Relaxed structures from a DFT study of SiH3 adsorbed on Mo(110) precovered with 4.5 N(CH3)2 per nm²

They can include metastable forms and reference structures, such as a clean host or a free molecule. Learned potentials proposed many of the starting structures, and made any amorphous part.

A slab (C10H33Mo64N5Si), relaxed in rev-vdW-DF2 with the first 32 atoms held:
113
Lattice="10.9074 0 0 -3.6358 10.2836 0 0 0 22.5" pbc="T T F"
Mo 0 0 6
Mo 2.727 0 6
Mo 5.454 0 6
Mo 8.181 0 6
Mo -0.909 2.571 6
Mo 1.818 2.571 6
Mo 4.545 2.571 6
Mo 7.272 2.571 6
Mo -1.818 5.142 6
Mo 0.909 5.142 6
Mo 3.636 5.142 6
Mo 6.363 5.142 6
Mo -2.727 7.713 6
Mo 0 7.713 6
Mo 2.727 7.713 6
Mo 5.454 7.713 6
Mo 0.909 1.285 8.226
Mo 3.636 1.285 8.226
Mo 6.363 1.285 8.226
Mo 9.089 1.285 8.226
Mo 0 3.856 8.226
Mo 2.727 3.856 8.226
Mo 5.454 3.856 8.226
Mo 8.181 3.856 8.226
Mo -0.909 6.427 8.226
Mo 1.818 6.427 8.226
Mo 4.545 6.427 8.226
Mo 7.272 6.427 8.226
Mo -1.818 8.998 8.226
Mo 0.909 8.998 8.226
Mo 3.636 8.998 8.226
Mo 6.363 8.998 8.226
Mo 2.722 0.021 10.447
Mo -0.897 2.573 10.432
Mo 9.07 5.162 10.431
Mo -2.717 7.687 10.429
Mo 7.271 10.281 10.442
Mo 5.423 0.024 10.483
Mo 8.15 0.029 10.471
Mo 4.592 2.542 10.48
Mo 1.862 2.575 10.451
Mo 7.286 2.551 10.452
Mo 0.894 5.163 10.472
Mo 3.601 5.177 10.496
Mo 6.328 5.167 10.473
Mo 0.019 7.697 10.488
Mo 2.765 7.678 10.489
Mo 5.474 7.697 10.457
Mo -0.019 3.895 12.529
Mo 5.438 3.857 12.538
Mo 8.15 3.861 12.518
Mo 3.617 8.987 12.538
Mo 6.33 9.008 12.504
Mo 0.772 1.35 12.6
Mo 2.729 3.831 12.554
Mo 0.949 8.949 12.562
Mo -1.784 8.967 12.6
Mo 9.073 1.263 12.684
Mo 7.293 6.389 12.663
Mo -0.941 6.451 12.686
Mo 3.666 1.285 12.789
Mo 6.406 1.297 12.935
Mo 1.763 6.439 12.947
Mo 4.574 6.411 12.93
H 0.396 1.141 14.391
H -1.971 9.05 14.441
Si 2.008 0.399 14.48
N 0.126 6.167 14.549
N 6.234 6.676 14.524
N 4.982 1.197 14.58
N 8.03 1.495 14.551
H 8.094 3.662 14.645
H 0.241 3.982 14.645
N 3.162 6.286 14.605
H 6.296 8.853 14.607
H 2.827 4.17 14.843
H 1.526 9.379 14.836
H 4.89 3.269 14.944
H 3.372 8.339 15.041
H 6.262 4.654 15.142
C -0.095 4.883 15.221
C 6.471 7.94 15.223
H -0.047 8.177 15.217
H 4.467 9.758 15.161
C 8.242 2.749 15.267
C 5.045 0.011 15.44
C 3.091 5.075 15.428
C 4.838 2.325 15.501
H -1.158 4.776 15.484
C 6.474 5.648 15.546
C 8.336 0.466 15.554
C -0.204 7.162 15.585
C 3.211 7.39 15.568
H 7.511 7.998 15.591
H 9.268 2.783 15.675
H 9.41 0.493 15.827
H 4.046 4.875 15.936
H 7.529 5.669 15.887
H -1.266 7.071 15.885
H 2.034 0.443 15.987
H 3.859 2.292 16.021
H 5.908 0.06 16.124
H 7.537 2.868 16.113
H 2.274 7.473 16.143
H 5.795 8.068 16.09
H 0.5 10.202 16.064
H 0.482 4.805 16.164
H 2.324 5.19 16.212
H 5.631 2.311 16.273
H 4.03 7.239 16.293
H 5.844 5.823 16.442
H 7.762 0.635 16.487
H 0.403 6.995 16.497

A slab (C10H33Mo64N5Si), relaxed in rev-vdW-DF2 with the first 32 atoms held:
113
Lattice="10.9074 0 0 -3.6358 10.2836 0 0 0 22.5" pbc="T T F"
Mo 0 0 6
Mo 2.727 0 6
Mo 5.454 0 6
Mo 8.181 0 6
Mo -0.909 2.571 6
Mo 1.818 2.571 6
Mo 4.545 2.571 6
Mo 7.272 2.571 6
Mo -1.818 5.142 6
Mo 0.909 5.142 6
Mo 3.636 5.142 6
Mo 6.363 5.142 6
Mo -2.727 7.713 6
Mo 0 7.713 6
Mo 2.727 7.713 6
Mo 5.454 7.713 6
Mo 0.909 1.285 8.226
Mo 3.636 1.285 8.226
Mo 6.363 1.285 8.226
Mo 9.089 1.285 8.226
Mo 0 3.856 8.226
Mo 2.727 3.856 8.226
Mo 5.454 3.856 8.226
Mo 8.181 3.856 8.226
Mo -0.909 6.427 8.226
Mo 1.818 6.427 8.226
Mo 4.545 6.427 8.226
Mo 7.272 6.427 8.226
Mo -1.818 8.998 8.226
Mo 0.909 8.998 8.226
Mo 3.636 8.998 8.226
Mo 6.363 8.998 8.226
Mo 0.033 0.022 10.412
Mo 7.243 2.584 10.444
Mo 3.644 5.113 10.431
Mo 6.374 5.13 10.431
Mo -2.732 7.731 10.444
Mo 5.455 7.712 10.43
Mo 4.569 10.279 10.447
Mo 1.788 2.607 10.492
Mo 4.515 2.601 10.475
Mo 9.979 2.595 10.486
Mo -1.807 5.122 10.475
Mo 0.941 5.107 10.496
Mo -0.021 7.728 10.468
Mo 2.704 7.741 10.511
Mo -0.871 10.259 10.479
Mo 1.848 10.259 10.461
Mo 0.931 1.291 12.539
Mo 3.645 1.277 12.534
Mo 6.35 1.259 12.522
Mo 9.069 1.281 12.537
Mo -0.885 6.419 12.543
Mo 1.816 6.355 12.546
Mo 4.589 6.442 12.554
Mo 7.308 6.388 12.625
Mo 6.412 9.083 12.571
Mo 5.42 3.842 12.694
Mo 8.106 3.864 12.665
Mo 3.601 8.922 12.734
Mo -1.79 9.044 12.672
Mo -0.108 3.853 12.931
Mo 0.906 9.02 12.923
Mo 2.716 3.843 12.962
H 4.205 7.467 14.062
Si 6 7.567 14.449
H 6.135 9.28 14.389
N -0.661 8.777 14.516
N 1.252 3.61 14.599
N 9.086 3.638 14.558
N 4.318 3.804 14.586
N 2.424 9.118 14.568
H 6.513 0.926 14.711
H 1.098 1.445 14.704
H 9.448 1.508 14.731
H -0.68 6.62 14.659
H 4.571 1.708 14.793
H 8.403 5.6 15.021
H 3.041 0.522 15.058
H 3.956 5.82 15.145
H 2.172 7.083 15.072
H 1.119 5.636 15.159
C 6.411 0.021 15.341
C 1.264 2.348 15.338
C 8.986 2.365 15.277
C -0.891 7.539 15.255
C 4.657 2.63 15.389
H 7.934 2.133 15.505
C 8.554 4.63 15.509
C 4.41 4.912 15.549
C -0.786 9.836 15.521
C 1.136 4.649 15.629
H -1.934 7.49 15.616
C 2.398 8.038 15.558
H 5.703 2.696 15.752
H 5.466 5.12 15.804
H 3.756 10.161 15.837
H 2.221 2.196 15.855
H 7.568 4.298 15.887
H 5.762 7.609 15.94
H -1.802 9.85 15.965
H 5.66 0.249 16.124
H 0.473 2.329 16.105
H -0.22 7.448 16.132
H 3.374 7.939 16.074
H 9.519 2.403 16.248
H 0.204 4.524 16.206
H 4.017 2.543 16.291
H 1.975 4.602 16.343
H 1.636 8.239 16.334
H -0.063 9.684 16.348
H 9.213 4.758 16.393
H 3.897 4.654 16.496

A slab (C10H30Mo64N5), relaxed in rev-vdW-DF2 with the first 32 atoms held:
109
Lattice="10.9074 0 0 -3.6358 10.2836 0 0 0 22.5" pbc="T T F"
Mo 0 0 6
Mo 2.727 0 6
Mo 5.454 0 6
Mo 8.181 0 6
Mo -0.909 2.571 6
Mo 1.818 2.571 6
Mo 4.545 2.571 6
Mo 7.272 2.571 6
Mo -1.818 5.142 6
Mo 0.909 5.142 6
Mo 3.636 5.142 6
Mo 6.363 5.142 6
Mo -2.727 7.713 6
Mo 0 7.713 6
Mo 2.727 7.713 6
Mo 5.454 7.713 6
Mo 0.909 1.285 8.226
Mo 3.636 1.285 8.226
Mo 6.363 1.285 8.226
Mo 9.089 1.285 8.226
Mo 0 3.856 8.226
Mo 2.727 3.856 8.226
Mo 5.454 3.856 8.226
Mo 8.181 3.856 8.226
Mo -0.909 6.427 8.226
Mo 1.818 6.427 8.226
Mo 4.545 6.427 8.226
Mo 7.272 6.427 8.226
Mo -1.818 8.998 8.226
Mo 0.909 8.998 8.226
Mo 3.636 8.998 8.226
Mo 6.363 8.998 8.226
Mo -0.006 0.018 10.447
Mo 2.718 0.005 10.447
Mo 9.071 5.152 10.441
Mo -2.713 7.704 10.437
Mo 5.474 7.703 10.446
Mo 5.43 0.015 10.467
Mo 8.154 0.028 10.481
Mo 4.574 2.54 10.482
Mo -0.893 2.563 10.453
Mo 1.831 2.559 10.455
Mo 7.291 2.554 10.456
Mo 0.893 5.159 10.478
Mo 3.601 5.178 10.483
Mo 6.328 5.171 10.47
Mo 0.026 7.684 10.472
Mo 2.763 7.675 10.491
Mo 0.018 3.82 12.536
Mo 5.446 3.873 12.531
Mo 8.152 3.863 12.519
Mo -1.812 9.021 12.535
Mo 0.934 8.988 12.533
Mo 3.635 8.977 12.54
Mo 6.354 9.017 12.529
Mo 0.928 1.28 12.611
Mo 2.744 3.842 12.552
Mo 9.106 1.244 12.683
Mo 3.63 1.333 12.703
Mo -0.96 6.448 12.655
Mo 7.287 6.397 12.672
Mo 6.381 1.29 12.896
Mo 1.741 6.441 12.932
Mo 4.552 6.439 12.935
N 4.838 1.14 14.507
N 7.956 1.486 14.506
N 0.04 6.247 14.54
N 6.214 6.7 14.525
H 8.062 3.651 14.64
N 3.13 6.268 14.605
H 6.241 8.884 14.62
H 0.347 4.107 14.721
H 1.215 9.283 14.697
H 2.886 4.136 14.801
H 4.928 3.19 14.984
H -0.58 8.232 14.99
H 6.216 4.679 15.146
H 3.126 8.326 15.075
H 4.32 9.732 15.053
C 6.464 7.968 15.219
C 8.153 2.725 15.254
C -0.092 4.98 15.266
C 1.041 10.204 15.296
C 3.112 5.04 15.404
C 8.114 0.429 15.512
C 4.729 2.231 15.479
H -1.151 4.777 15.49
C 6.449 5.671 15.546
C -0.441 7.265 15.49
H 7.516 8.045 15.549
C 3.11 7.357 15.586
H 9.158 2.734 15.718
H 0.027 10.154 15.735
H 9.135 0.448 15.946
H 3.713 2.272 15.921
H 4.074 4.867 15.909
H 7.508 5.67 15.877
H -1.422 6.961 15.905
H 7.4 2.846 16.058
H 5.816 8.08 16.111
H 1.78 10.149 16.121
H 0.446 5.002 16.234
H 2.339 5.1 16.188
H 2.199 7.312 16.211
H 7.395 0.563 16.344
H 5.451 2.093 16.308
H 3.978 7.291 16.268
H 0.248 7.393 16.35
H 5.831 5.859 16.448
